Relaxed crystal structures

La2GaSbO7 (Imma), relaxed in r2SCAN:
{"group": "Imma", "cell": {"a": 7.509, "b": 7.402, "c": 10.539}, "sites": [["Ga", "4a", 0, 0, 0], ["Sb", "4c", 0.25, 0.25, 0.25], ["La", "4b", 0, 0, 0.5], ["La", "4d", 0.25, 0.25, 0.75], ["O", "4e", 0, 0.25, 0.6242], ["O", "4e", 0, 0.25, 0.3233], ["O", "4e", 0, 0.25, 0.9235], ["O", "16j", 0.205, 0.4469, 0.1256]]}

La3YSn4O14 (R-3m), relaxed in r2SCAN:
{"group": "R-3m", "cell": {"a": 7.526, "c": 18.453}, "sites": [["Sn", "3a", 0, 0, 0], ["Y", "3b", 0, 0, 0.5], ["La", "9e", 0.5, 0, 0], ["Sn", "9d", 0.5, 0, 0.5], ["O", "6c", 0, 0, 0.3809], ["O", "18h", 0.5271, 0.4729, 0.141], ["O", "18h", 0.1375, 0.8625, 0.9437]]}

La3PrSn4O14 (R-3m), relaxed in r2SCAN:
{"group": "R-3m", "cell": {"a": 7.57, "c": 18.581}, "sites": [["Sn", "3a", 0, 0, 0], ["Pr", "3b", 0, 0, 0.5], ["La", "9e", 0.5, 0, 0], ["Sn", "9d", 0.5, 0, 0.5], ["O", "6c", 0, 0, 0.3751], ["O", "18h", 0.5291, 0.4709, 0.1404], ["O", "18h", 0.1367, 0.8633, 0.9433]]}

La2Hf2O5S2 (I4/mmm), relaxed in r2SCAN:
{"group": "I4/mmm", "cell": {"a": 4.028, "c": 24.096}, "sites": [["La", "4e", 0, 0, 0.33], ["Hf", "4e", 0, 0, 0.0803], ["S", "4e", 0, 0, 0.204], ["O", "8g", 0, 0.5, 0.1019], ["O", "2a", 0, 0, 0]]}

La2Zr2O5S2 (I4/mmm), relaxed in r2SCAN:
{"group": "I4/mmm", "cell": {"a": 4.043, "c": 24.228}, "sites": [["La", "4e", 0, 0, 0.3293], ["Zr", "4e", 0, 0, 0.0806], ["S", "4e", 0, 0, 0.2044], ["O", "8g", 0, 0.5, 0.1031], ["O", "2a", 0, 0, 0]]}
